Relaxed structures: Pm-3m HoTl(110) on P63/mmc Co(0001)

3 cells of HoTl(110) on 11 of Co(0001), with [1-11] along [5-4-10]; the film is strained by +2.3% and −4.1% in the plane and +1.9% along its normal. The learned potential PET-MAD placed the film on the substrate, for up to three pairs of terminations. DFT then relaxed up to 6 Å on each side of the interface, with the rest of the substrate held and the rest of the film rigid, and the same atoms of each slab alone.

The interface (66 Co, 15 Ho and 15 Tl atoms), relaxed in r2SCAN+rVV10:
96
Lattice="-1.2331 6.4075 0 -8.6319 -2.1358 0 0 0 38.4" pbc="T T F"
Co -8.632 -0.712 7.511
Co -6.166 -0.712 7.511
Co -3.699 -0.712 7.511
Co -7.399 1.424 7.511
Co -4.933 1.424 7.511
Co -2.466 1.424 7.511
Co -8.632 3.56 7.511
Co -6.166 3.56 7.511
Co -3.699 3.56 7.511
Co -1.233 3.56 7.511
Co -2.466 5.696 7.511
Co -7.399 -1.424 9.512
Co -8.632 0.712 9.512
Co -6.166 0.712 9.512
Co -3.699 0.712 9.512
Co -1.233 0.712 9.512
Co -7.399 2.848 9.512
Co -4.933 2.848 9.512
Co -2.466 2.848 9.512
Co -6.166 4.984 9.512
Co -3.699 4.984 9.512
Co -1.233 4.984 9.512
Co -8.632 -0.712 11.513
Co -6.166 -0.712 11.513
Co -3.699 -0.712 11.513
Co -7.399 1.424 11.513
Co -4.933 1.424 11.513
Co -2.466 1.424 11.513
Co -8.632 3.56 11.513
Co -6.166 3.56 11.513
Co -3.699 3.56 11.513
Co -1.233 3.56 11.513
Co -2.466 5.696 11.513
Co -7.396 -1.424 13.474
Co -8.644 0.707 13.473
Co -6.164 0.709 13.485
Co -3.703 0.705 13.476
Co -1.232 0.704 13.476
Co -7.399 2.842 13.479
Co -4.933 2.841 13.472
Co -2.466 2.854 13.479
Co -6.175 4.986 13.473
Co -3.706 4.98 13.481
Co -1.233 4.972 13.473
Co -8.609 -0.706 15.537
Co -3.703 -0.734 15.539
Co -7.405 1.384 15.506
Co -2.488 1.437 15.485
Co -3.696 3.548 15.547
Co -8.667 3.578 15.506
Co -6.143 3.579 15.501
Co -2.462 5.672 15.538
Co -6.165 -0.719 15.57
Co -4.941 1.436 15.567
Co -1.22 3.55 15.588
Co -7.405 2.839 17.298
Co -1.261 0.743 17.366
Co -7.434 -1.465 17.546
Co -3.661 0.657 17.456
Co -6.167 0.768 17.537
Co -2.507 2.798 17.498
Co -6.213 5.005 17.537
Co -3.67 4.976 17.503
Co -8.615 0.702 17.585
Co -4.989 2.894 17.557
Co -1.224 4.969 17.578
Ho -0.951 0.12 19.841
Ho -7.541 3.014 19.804
Tl -6.957 -0.201 19.93
Ho -4.258 1.543 19.861
Tl -1.528 3.368 19.938
Tl -4.865 4.732 19.922
Ho -5.359 -1.129 22.553
Ho -8.643 0.303 22.569
Tl -5.97 2.111 22.645
Tl -9.255 3.518 22.64
Ho -3.298 3.864 22.561
Tl -2.681 0.675 22.65
Tl -7.12 -0.707 25.289
Ho -4.449 1.073 25.289
Ho -7.737 2.497 25.289
Tl -1.777 2.853 25.289
Tl -5.065 4.277 25.289
Ho -2.393 6.057 25.289
Ho -8.761 0.013 28.007
Tl -2.802 0.375 28.009
Tl -6.091 1.799 28.009
Tl -9.379 3.223 28.009
Ho -3.418 3.573 28.007
Ho -6.706 4.996 28.007
Ho -4.451 1.087 30.722
Ho -7.74 2.511 30.722
Ho -2.396 6.071 30.722
Tl -7.122 -0.696 30.884
Tl -1.778 2.864 30.884
Tl -5.067 4.287 30.884

The strained slab of Pm-3m HoTl(110) alone (15 Ho and 15 Tl atoms), relaxed in r2SCAN+rVV10:
30
Lattice="-1.2331 6.4075 0 -8.6319 -2.1358 0 0 0 25.6" pbc="T T F"
Tl -6.887 -0.091 7.27
Tl -1.543 3.468 7.27
Tl -4.831 4.891 7.27
Ho -0.941 0.187 7.428
Ho -4.23 1.61 7.429
Ho -7.518 3.036 7.428
Ho -5.445 -1.258 10.119
Ho -8.733 0.165 10.119
Tl -2.762 0.521 10.067
Tl -6.051 1.946 10.067
Tl -9.339 3.369 10.066
Ho -3.39 3.724 10.119
Tl -7.178 -0.803 12.766
Ho -4.506 0.977 12.766
Ho -7.795 2.401 12.766
Tl -1.835 2.757 12.766
Tl -5.123 4.181 12.766
Ho -2.451 5.961 12.766
Ho -8.819 -0.083 15.484
Tl -2.86 0.279 15.485
Tl -6.149 1.703 15.485
Tl -9.437 3.127 15.485
Ho -3.476 3.476 15.484
Ho -6.764 4.9 15.484
Ho -4.509 0.991 18.198
Ho -7.797 2.415 18.198
Ho -2.454 5.975 18.198
Tl -7.18 -0.792 18.36
Tl -1.836 2.767 18.36
Tl -5.125 4.191 18.36
